Relaxed surfaces of Hg3Cd7F20 (C2/m)

Miller indices refer to the conventional cell with roughly a = 6.6 Å, b = 19.1 Å, c = 6.6 Å, beta = 109.5°. A slab's termination, or an adsorbate's site, needn't be the most stable one. Unless it was free, the lattice is the bulk crystal's, which may come from another functional.

A (001) slab (14 Cd, 40 F and 6 Hg atoms), relaxed in r2SCAN+rVV10 with the first 30 atoms held:
60
Lattice="6.6274 0 0 -3.3137 9.5701 0 0 0 25.3661" pbc="T T F"
F 3.332 1.88 10.318
F -0.019 3.79 10.301
F 3.294 5.78 10.301
F 0.019 7.69 10.318
F 0.005 0 10.372
Cd 2.211 0 11.113
Cd 5.525 1.9 11.113
Hg 2.211 3.818 11.113
Hg -1.102 5.752 11.113
Cd 2.211 7.67 11.113
F 4.418 0 11.855
F 1.09 1.88 11.909
F 4.442 3.79 11.925
F 1.128 5.78 11.925
F -2.223 7.69 11.909
F 2.177 0 13.441
F 5.547 1.937 13.448
F 2.233 7.633 13.448
F 2.212 3.824 13.499
F -1.101 5.746 13.499
Hg 4.423 0 14.239
Cd 1.109 1.911 14.239
Cd 4.423 3.827 14.239
Cd 1.109 5.743 14.239
Cd -2.205 7.659 14.239
F 0.041 0 15.037
F 3.299 1.937 15.029
F 0.006 3.824 14.978
F 3.319 5.746 14.978
F -0.015 7.633 15.029
F 4.363 0 7.196
F 1.127 1.96 7.201
F 4.423 3.829 7.218
F 1.109 5.742 7.218
F -2.186 7.61 7.201
Hg 6.627 0 7.928
Cd 3.317 1.919 8.002
Cd -0.003 3.835 7.986
Cd 3.311 5.735 7.986
Cd 0.003 7.651 8.002
F 2.215 3.83 8.733
F -1.098 5.741 8.733
F 2.225 0 8.774
F 5.509 1.93 8.765
F 2.195 7.64 8.765
F 4.419 0 16.609
F 1.121 1.88 16.571
F 4.415 3.8 16.578
F 1.101 5.77 16.578
F -2.193 7.69 16.571
Cd 3.314 1.89 17.347
Cd 0.001 7.68 17.347
Cd 0.012 0 17.352
Hg 0.004 3.814 17.411
Hg 3.318 5.756 17.411
F 2.213 0 18.141
F 5.506 1.861 18.152
F 2.234 3.768 18.172
F -1.08 5.802 18.172
F 2.192 7.709 18.152

A (15-1) slab (28 Cd, 80 F and 12 Hg atoms), relaxed in r2SCAN+rVV10:
120
Lattice="7.657 0 0 -1.9128 16.5687 0 0 0 25.3789" pbc="T T F"
F -0.05 2.218 7.213
F 3.881 2.226 7.207
F 1.911 5.454 7.203
F 5.753 5.502 7.23
F -0.052 8.795 7.179
F 3.881 8.863 7.21
F 1.963 12.187 7.217
F 5.699 12.181 7.215
F -0.001 15.412 7.215
F 3.832 15.458 7.237
Hg 1.914 1.095 7.934
Hg 1.917 7.717 7.918
Hg -0.003 11.058 7.941
Cd 5.743 1.088 8.019
Cd -0.007 4.408 8.015
Cd 3.837 4.4 7.998
Cd 5.745 7.716 8.016
Cd 3.837 11.048 8.021
Cd 1.924 14.361 8.024
Cd 5.737 14.361 8.023
F 3.851 6.605 8.727
F 1.91 3.31 8.774
F 5.746 3.304 8.765
F -0.016 6.602 8.786
F 5.734 9.938 8.792
F 1.928 9.951 8.765
F -0.001 13.273 8.791
F 3.834 13.258 8.772
F 5.724 16.55 8.789
F 1.934 16.552 8.78
F 5.739 1.049 10.332
F 0.042 4.43 10.33
F 3.783 4.396 10.309
F 5.774 7.749 10.325
F 3.823 10.999 10.329
F 1.878 14.374 10.337
F 5.783 14.37 10.34
F 1.921 1.09 10.38
F 1.885 7.755 10.364
F 0.009 11.044 10.385
Cd 1.916 3.296 11.118
Hg 5.74 3.305 11.127
Cd 0.012 6.624 11.123
Hg 3.819 6.638 11.128
Cd 1.908 9.942 11.12
Cd 5.751 9.943 11.123
Cd 0.004 13.237 11.129
Hg 3.829 13.252 11.142
Cd -1.903 16.553 11.119
Cd 1.908 16.566 11.127
F 0.032 2.178 11.875
F 3.801 2.189 11.923
F 1.883 5.494 11.925
F 5.777 5.548 11.929
F -0.008 8.829 11.867
F 3.838 8.882 11.921
F 1.892 12.131 11.928
F 5.769 12.125 11.918
F 0.006 15.446 11.875
F 3.825 15.494 11.919
F 5.712 16.534 13.45
F 3.861 0.019 13.454
F 1.943 3.324 13.455
F 5.713 3.335 13.504
F 0.006 6.588 13.46
F 3.826 6.635 13.503
F 1.939 9.951 13.45
F 5.72 9.957 13.461
F -0.006 13.2 13.458
F 3.84 13.253 13.512
Hg 0.003 8.83 14.237
Cd 3.828 8.844 14.249
Hg 0.004 2.208 14.252
Cd 3.828 2.217 14.261
Cd 1.924 5.516 14.251
Cd 5.735 5.529 14.26
Cd 1.923 12.14 14.259
Cd 5.737 12.139 14.256
Hg 0.013 15.444 14.25
Cd 3.82 15.458 14.255
F 5.703 1.083 15.048
F 3.823 4.423 14.999
F 0.006 4.464 15.047
F 1.954 7.708 15.042
F 5.706 7.711 15.039
F 3.822 11.038 14.993
F 1.947 14.327 15.014
F 1.961 1.117 15.069
F 0.009 11.083 15.05
F 5.715 14.333 15.054
F -0.001 2.209 16.614
F 3.835 2.203 16.605
F 1.897 5.529 16.599
F 5.764 5.532 16.59
F -0.002 8.824 16.607
F 3.832 8.809 16.587
F 1.903 12.13 16.614
F 5.755 12.144 16.587
F 3.848 15.479 16.593
F -0.019 15.477 16.652
Cd 1.907 1.113 17.381
Cd 5.752 1.105 17.364
Cd 0.001 4.426 17.36
Hg 3.831 4.418 17.445
Cd 1.908 7.721 17.355
Cd 5.752 7.72 17.356
Cd -0.006 11.034 17.358
Hg 3.835 11.024 17.438
Cd 5.743 14.366 17.362
Hg 1.915 14.365 17.461
F 7.649 0.011 18.149
F -0.001 6.624 18.141
F 3.834 0.059 18.175
F 1.863 3.287 18.171
F 5.794 3.295 18.166
F 3.832 6.67 18.164
F 1.869 9.895 18.162
F 5.79 9.901 18.164
F -0.049 13.219 18.168
F 3.883 13.286 18.2

A (010) slab (14 Cd, 40 F and 6 Hg atoms), relaxed in r2SCAN+rVV10:
60
Lattice="6.6281 0 0 2.2045 6.25 0 0 0 31.6048" pbc="T T F"
F 4.488 0.793 7.173
F 6.587 2.284 7.175
F 2.245 3.966 7.175
F 4.345 5.457 7.173
Hg 4.416 3.125 7.274
Cd 0 0 7.371
Cd 3.314 0 9.034
Cd 1.102 3.125 9.038
F 1.142 0.809 9.115
F 7.691 5.441 9.115
F 3.277 2.319 9.163
F 5.555 3.931 9.163
F 4.386 0.789 11.001
F 6.629 2.376 11.003
Cd 4.416 3.125 11.029
F 2.204 3.874 11.003
F 4.446 5.461 11.001
Hg 0 0 11.063
Cd 3.314 0 12.901
F 3.293 2.333 12.891
Cd 1.102 3.125 12.913
F 5.54 3.917 12.891
F 1.124 0.802 12.973
F 7.708 5.448 12.973
F 4.438 0.756 14.802
F 6.664 2.334 14.839
Hg 4.416 3.125 14.84
F 2.169 3.916 14.839
F 4.395 5.494 14.802
Cd 0 0 14.857
Cd 1.102 3.125 16.747
Hg 3.314 0 16.765
F 1.067 0.791 16.766
F 3.292 2.369 16.803
F 5.54 3.881 16.803
F 7.766 5.459 16.766
F 6.606 2.323 18.631
F 2.227 3.927 18.631
Cd 0 0 18.692
F 4.438 0.792 18.713
Cd 4.416 3.125 18.704
F 4.395 5.458 18.713
Hg 1.102 3.125 20.541
Cd 3.314 0 20.576
F 1.102 0.749 20.602
F 3.344 2.336 20.604
F 5.489 3.914 20.604
F 7.731 5.501 20.602
F 4.453 0.806 22.442
F 4.38 5.444 22.442
F 6.589 2.316 22.489
F 2.244 3.934 22.489
Cd 0 0 22.567
Cd 4.416 3.125 22.571
Cd 1.102 3.125 24.234
Hg 3.314 0 24.331
F 1.143 0.841 24.43
F 3.242 2.332 24.431
F 5.59 3.918 24.431
F 7.69 5.409 24.43
